Relaxed structures: Y6Ag4AlGa

Biaxial strain was applied to Y6Ag4AlGa in the (010) plane. Positive strain is tensile. Indices refer to the conventional cell of the ordered crystal (C2/m). On the hexagonal axes of the simpler crystal in which Ga and Al aren't told apart, (010) is of the type {11-20}. The atoms and the rest of the lattice relaxed, so that the only stress is the imposed one.

Y6Ag4AlGa (C2/m), +0.8% biaxial strain in the (010) plane, relaxed in r2SCAN:
{"group": "C2/m", "cell": {"a": 15.478, "b": 5.081, "c": 8.922, "beta": 125.11}, "sites": [["Ag", "4i", 0.1567, 0, 0.8159], ["Ag", "4i", 0.164, 0.5, 0.3363], ["Al", "2d", 0, 0.5, 0.5], ["Ga", "2a", 0, 0, 0], ["Y", "4i", 0.0842, 0.5, 0.92], ["Y", "4i", 0.0855, 0, 0.4153], ["Y", "4i", 0.2482, 0, 0.2437]]}

Y6Ag4AlGa (C2/m), +0.8% biaxial strain in the (010) plane, relaxed in PBEsol:
{"group": "C2/m", "cell": {"a": 15.322, "b": 5.016, "c": 8.809, "beta": 125.04}, "sites": [["Ag", "4i", 0.1524, 0, 0.8122], ["Ag", "4i", 0.1594, 0.5, 0.3302], ["Al", "2d", 0, 0.5, 0.5], ["Ga", "2a", 0, 0, 0], ["Y", "4i", 0.0857, 0.5, 0.9214], ["Y", "4i", 0.0874, 0, 0.4172], ["Y", "4i", 0.2485, 0, 0.2439]]}

Y6Ag4AlGa (C2/m), +0.8% biaxial strain in the (010) plane, relaxed in HSE06:
{"group": "C2/m", "cell": {"a": 15.534, "b": 5.106, "c": 8.963, "beta": 125.17}, "sites": [["Ag", "4i", 0.1591, 0, 0.8199], ["Ag", "4i", 0.1643, 0.5, 0.3354], ["Al", "2d", 0, 0.5, 0.5], ["Ga", "2a", 0, 0, 0], ["Y", "4i", 0.0835, 0.5, 0.9186], ["Y", "4i", 0.0843, 0, 0.4153], ["Y", "4i", 0.2485, 0, 0.2455]]}

Y6Ag4AlGa (C2/m), +1.6% biaxial strain in the (010) plane, relaxed in r2SCAN:
{"group": "C2/m", "cell": {"a": 15.601, "b": 5.044, "c": 8.993, "beta": 125.11}, "sites": [["Ag", "4i", 0.1557, 0, 0.8132], ["Ag", "4i", 0.1645, 0.5, 0.3354], ["Al", "2d", 0, 0.5, 0.5], ["Ga", "2a", 0, 0, 0], ["Y", "4i", 0.084, 0.5, 0.9197], ["Y", "4i", 0.0857, 0, 0.4151], ["Y", "4i", 0.2484, 0, 0.2436]]}

Y6Ag4AlGa (C2/m), +1.6% biaxial strain in the (010) plane, relaxed in PBEsol:
{"group": "C2/m", "cell": {"a": 15.444, "b": 4.979, "c": 8.879, "beta": 125.04}, "sites": [["Ag", "4i", 0.151, 0, 0.8088], ["Ag", "4i", 0.1594, 0.5, 0.328], ["Al", "2d", 0, 0.5, 0.5], ["Ga", "2a", 0, 0, 0], ["Y", "4i", 0.0855, 0.5, 0.9207], ["Y", "4i", 0.0878, 0, 0.4168], ["Y", "4i", 0.2487, 0, 0.2437]]}

Y6Ag4AlGa (C2/m), +1.6% biaxial strain in the (010) plane, relaxed in HSE06:
{"group": "C2/m", "cell": {"a": 15.657, "b": 5.071, "c": 9.034, "beta": 125.17}, "sites": [["Ag", "4i", 0.1585, 0, 0.818], ["Ag", "4i", 0.1646, 0.5, 0.3346], ["Al", "2d", 0, 0.5, 0.5], ["Ga", "2a", 0, 0, 0], ["Y", "4i", 0.0833, 0.5, 0.9184], ["Y", "4i", 0.0844, 0, 0.4151], ["Y", "4i", 0.2486, 0, 0.2455]]}

Y6Ag4AlGa (C2/m), +2.4% biaxial strain in the (010) plane, relaxed in r2SCAN:
{"group": "C2/m", "cell": {"a": 15.723, "b": 5.008, "c": 9.064, "beta": 125.11}, "sites": [["Ag", "4i", 0.1543, 0, 0.81], ["Ag", "4i", 0.165, 0.5, 0.3343], ["Al", "2d", 0, 0.5, 0.5], ["Ga", "2a", 0, 0, 0], ["Y", "4i", 0.0838, 0.5, 0.9193], ["Y", "4i", 0.086, 0, 0.4148], ["Y", "4i", 0.2486, 0, 0.2434]]}

Y6Ag4AlGa (C2/m), +2.4% biaxial strain in the (010) plane, relaxed in PBEsol:
{"group": "C2/m", "cell": {"a": 15.565, "b": 4.942, "c": 8.949, "beta": 125.04}, "sites": [["Ag", "4i", 0.1493, 0, 0.8047], ["Ag", "4i", 0.1594, 0.5, 0.3253], ["Al", "2d", 0, 0.5, 0.5], ["Ga", "2a", 0, 0, 0], ["Y", "4i", 0.0853, 0.5, 0.92], ["Y", "4i", 0.0882, 0, 0.4164], ["Y", "4i", 0.249, 0, 0.2435]]}

Y6Ag4AlGa (C2/m), +2.4% biaxial strain in the (010) plane, relaxed in HSE06:
{"group": "C2/m", "cell": {"a": 15.78, "b": 5.038, "c": 9.105, "beta": 125.17}, "sites": [["Ag", "4i", 0.1577, 0, 0.8158], ["Ag", "4i", 0.165, 0.5, 0.3338], ["Al", "2d", 0, 0.5, 0.5], ["Ga", "2a", 0, 0, 0], ["Y", "4i", 0.0832, 0.5, 0.9181], ["Y", "4i", 0.0846, 0, 0.415], ["Y", "4i", 0.2488, 0, 0.2454]]}

Y6Ag4AlGa (C2/m), +2.4% biaxial strain in the (010) plane, other dimensions held, relaxed in r2SCAN:
{"group": "C2/m", "cell": {"a": 15.723, "b": 5.118, "c": 9.064, "beta": 125.11}, "sites": [["Ag", "4i", 0.157, 0, 0.8152], ["Ag", "4i", 0.1654, 0.5, 0.3372], ["Al", "2d", 0, 0.5, 0.5], ["Ga", "2a", 0, 0, 0], ["Y", "4i", 0.0835, 0.5, 0.9193], ["Y", "4i", 0.0852, 0, 0.4149], ["Y", "4i", 0.2483, 0, 0.244]]}

Y6Ag4AlGa (C2/m), +2.4% biaxial strain in the (010) plane, other dimensions held, relaxed in PBEsol:
{"group": "C2/m", "cell": {"a": 15.565, "b": 5.053, "c": 8.949, "beta": 125.04}, "sites": [["Ag", "4i", 0.152, 0, 0.8106], ["Ag", "4i", 0.16, 0.5, 0.3297], ["Al", "2d", 0, 0.5, 0.5], ["Ga", "2a", 0, 0, 0], ["Y", "4i", 0.085, 0.5, 0.9203], ["Y", "4i", 0.0872, 0, 0.4167], ["Y", "4i", 0.2487, 0, 0.2441]]}

Y6Ag4AlGa (C2/m), +2.4% biaxial strain in the (010) plane, other dimensions held, relaxed in HSE06:
{"group": "C2/m", "cell": {"a": 15.78, "b": 5.14, "c": 9.105, "beta": 125.17}, "sites": [["Ag", "4i", 0.1598, 0, 0.8198], ["Ag", "4i", 0.1656, 0.5, 0.3361], ["Al", "2d", 0, 0.5, 0.5], ["Ga", "2a", 0, 0, 0], ["Y", "4i", 0.0829, 0.5, 0.918], ["Y", "4i", 0.084, 0, 0.415], ["Y", "4i", 0.2486, 0, 0.2458]]}
